Relaxed surfaces of InAlO3 (P63/mmc)

Miller indices refer to the conventional cell with roughly a = 3.2 Å, c = 12.2 Å. A slab's termination, or an adsorbate's site, needn't be the most stable one. Unless it was free, the lattice is the bulk crystal's, which may come from another functional.

A (10-12) slab (10 Al, 10 In and 30 O atoms), relaxed in r2SCAN:
50
Lattice="3.2512 0 0 0 13.1394 0 0 0 27.145" pbc="T T F"
O 0 9.099 7.052
O 0 13.02 7.647
O 1.626 4.57 8.078
In 1.626 9.49 8.121
Al 1.626 0.088 8.216
In 0 3.287 8.577
O 1.626 1.858 8.768
Al 1.626 5.928 9.225
O 1.626 7.645 9.56
O 0 10.11 9.689
O 1.626 12.259 9.775
O 0 5.511 9.945
Al 0 11.776 10.488
O 0 3.135 10.753
In 0 8.387 10.899
In 1.626 1.734 11.048
O 0 0.383 11.388
Al 0 4.793 11.656
O 1.626 8.884 12.238
O 0 11.004 12.216
O 0 6.549 12.264
O 1.626 4.429 12.449
Al 1.626 10.615 13.017
O 1.626 1.929 13.236
In 0 0.536 13.572
In 1.626 7.106 13.572
O 1.626 12.283 13.909
Al 1.626 3.596 14.128
O 1.626 9.783 14.696
O 0 3.208 14.929
O 1.626 5.328 14.907
O 0 7.663 14.881
Al 0 9.419 15.489
O 0 0.69 15.757
In 1.626 12.478 16.097
In 0 5.825 16.246
O 0 11.077 16.392
Al 0 2.436 16.657
O 0 8.7 17.2
O 1.626 1.952 17.37
O 0 4.102 17.456
O 1.626 6.567 17.585
Al 1.626 8.284 17.92
O 1.626 12.354 18.377
In 0 10.925 18.568
Al 1.626 0.984 18.929
In 1.626 4.722 19.024
O 1.626 9.642 19.067
O 0 1.192 19.498
O 0 5.113 20.093
